Relaxed structures: Pb(001) on V2C(110) (ζ-Fe2N structure)

The metal film is strained to fit the substrate, and the learned potential PET-MAD placed it. DFT then relaxed the substrate's upper half and the film's two nearest planes, with the rest of the film rigid.

The substrate's slab alone (24 C and 48 V atoms), relaxed in r2SCAN+rVV10:
72
Lattice="0 4.994 0 -14.5712 0 0 0 0 30.2731" pbc="T T F"
V -14.273 0.359 5.5
V -6.988 0.359 5.5
V -10.632 2.138 5.5
V -3.346 2.138 5.5
C -13.554 3.677 5.989
C -6.268 3.677 5.989
C -9.911 3.813 5.989
C -2.626 3.813 5.989
V -8.106 2.959 6.362
V -0.82 2.959 6.362
V -11.749 4.532 6.363
V -4.463 4.532 6.363
V -9.254 0.386 7.074
V -1.968 0.386 7.074
C -11.069 1.248 7.144
C -7.427 1.249 7.144
C -3.784 1.248 7.144
C -0.141 1.249 7.144
V -12.897 2.11 7.074
V -5.611 2.11 7.074
V -10.301 2.918 7.968
V -3.015 2.918 7.968
V -13.944 4.572 7.967
V -6.658 4.572 7.967
V -11.441 0.382 8.883
V -4.155 0.382 8.883
V -7.798 2.115 8.883
V -0.512 2.115 8.883
V -12.499 2.876 9.702
V -5.213 2.876 9.702
V -8.856 4.615 9.702
V -1.571 4.615 9.702
C -14.334 3.745 9.756
C -10.691 3.745 9.756
C -7.048 3.745 9.756
C -3.406 3.745 9.756
C -0.913 1.247 10.637
V -13.661 0.389 10.667
V -6.371 0.375 10.719
C -8.194 1.234 10.652
C -11.831 1.255 10.658
C -4.548 1.258 10.659
V -10.016 2.12 10.709
V -2.734 2.121 10.699
V -7.441 2.871 11.522
V -0.149 2.877 11.5
V -11.063 4.604 11.526
V -3.789 4.611 11.534
V -8.601 0.4 12.436
V -1.316 0.404 12.414
V -12.232 2.028 12.469
V -4.903 2.074 12.46
V -13.279 4.589 13.191
V -2.34 2.84 13.343
V -9.639 2.874 13.343
C -11.467 3.716 13.281
C -7.818 3.733 13.264
C -4.151 3.753 13.291
C -0.591 3.779 13.265
V -5.977 4.593 13.342
V -7.149 2.01 14.034
V -14.44 2.111 14.01
V -10.828 0.442 14.074
V -3.477 0.458 14.107
C -1.637 1.274 14.347
C -5.328 1.179 14.417
C -8.999 1.286 14.398
C -12.726 1.096 14.466
V -11.99 2.811 14.909
V -4.659 2.871 14.92
V -8.278 4.61 14.903
V -0.353 4.837 14.893

The strained film alone (24 Pb atoms), relaxed in r2SCAN+rVV10:
24
Lattice="0 4.994 0 -14.5712 0 0 0 0 30.2731" pbc="T T F"
Pb -13.758 1.929 17.079
Pb -8.941 1.911 17.077
Pb -4.053 1.888 17.075
Pb -11.343 4.384 17.082
Pb -6.493 4.383 17.116
Pb -1.639 4.377 17.073
Pb -11.342 1.912 19.386
Pb -6.477 1.921 19.381
Pb -1.623 1.906 19.375
Pb -13.775 4.408 19.383
Pb -8.928 4.413 19.394
Pb -4.058 4.403 19.39
Pb -13.759 1.903 22.077
Pb -8.902 1.903 22.077
Pb -4.045 1.903 22.077
Pb -11.331 4.401 22.077
Pb -6.474 4.401 22.077
Pb -1.616 4.401 22.077
Pb -11.331 1.903 24.554
Pb -6.474 1.903 24.554
Pb -1.616 1.903 24.554
Pb -13.759 4.401 24.554
Pb -8.902 4.401 24.554
Pb -4.045 4.401 24.554

The substrate's slab alone (24 C and 48 V atoms), relaxed in r2SCAN+rVV10:
72
Lattice="0 4.994 0 -14.5712 0 0 0 0 30.2731" pbc="T T F"
V -14.273 0.359 5.5
V -6.988 0.359 5.5
V -10.632 2.138 5.5
V -3.346 2.138 5.5
C -13.554 3.677 5.989
C -6.268 3.677 5.989
C -9.911 3.813 5.989
C -2.626 3.813 5.989
V -8.106 2.959 6.362
V -0.82 2.959 6.362
V -11.749 4.532 6.363
V -4.463 4.532 6.363
V -9.254 0.386 7.074
V -1.968 0.386 7.074
C -11.069 1.248 7.144
C -7.427 1.249 7.144
C -3.784 1.248 7.144
C -0.141 1.249 7.144
V -12.897 2.11 7.074
V -5.611 2.11 7.074
V -10.301 2.918 7.968
V -3.015 2.918 7.968
V -13.944 4.572 7.967
V -6.658 4.572 7.967
V -11.441 0.382 8.883
V -4.155 0.382 8.883
V -7.798 2.115 8.883
V -0.512 2.115 8.883
V -12.499 2.876 9.702
V -5.213 2.876 9.702
V -8.856 4.615 9.702
V -1.571 4.615 9.702
C -14.334 3.745 9.756
C -10.691 3.745 9.756
C -7.048 3.745 9.756
C -3.406 3.745 9.756
C -8.194 1.237 10.649
C -0.908 1.237 10.649
C -11.836 1.26 10.649
C -4.551 1.26 10.649
V -13.659 0.376 10.709
V -6.373 0.376 10.709
V -10.016 2.121 10.709
V -2.731 2.121 10.709
V -7.437 2.873 11.519
V -0.151 2.873 11.519
V -11.079 4.617 11.519
V -3.794 4.617 11.519
V -8.577 0.417 12.439
V -1.292 0.417 12.439
V -12.22 2.079 12.439
V -4.934 2.079 12.439
V -9.626 2.884 13.331
V -2.34 2.884 13.331
C -11.451 3.749 13.258
C -7.809 3.741 13.258
C -4.166 3.749 13.258
C -0.523 3.741 13.258
V -13.268 4.606 13.331
V -5.983 4.606 13.331
V -10.766 0.464 14.038
V -3.48 0.464 14.038
V -14.409 2.032 14.037
V -7.123 2.032 14.037
C -12.604 1.18 14.415
C -5.318 1.18 14.415
C -8.961 1.316 14.415
C -1.675 1.316 14.415
V -11.883 2.855 14.903
V -4.598 2.855 14.903
V -8.239 4.636 14.902
V -0.954 4.636 14.902

The strained film alone (24 Pb atoms), relaxed in r2SCAN+rVV10:
24
Lattice="0 4.994 0 -14.5712 0 0 0 0 30.2731" pbc="T T F"
Pb -14.292 2.48 17.086
Pb -9.435 2.48 17.086
Pb -4.578 2.48 17.086
Pb -11.864 4.977 17.086
Pb -7.007 4.977 17.086
Pb -2.15 4.977 17.086
Pb -11.864 2.481 19.408
Pb -7.007 2.481 19.408
Pb -2.15 2.481 19.408
Pb -14.292 4.978 19.408
Pb -9.435 4.978 19.408
Pb -4.578 4.978 19.408
Pb -14.292 2.483 22.124
Pb -9.435 2.483 22.124
Pb -4.578 2.483 22.124
Pb -11.863 4.98 22.124
Pb -7.006 4.98 22.124
Pb -2.149 4.98 22.124
Pb -11.863 2.483 24.601
Pb -7.006 2.483 24.601
Pb -2.149 2.483 24.601
Pb -14.292 4.98 24.601
Pb -9.435 4.98 24.601
Pb -4.578 4.98 24.601
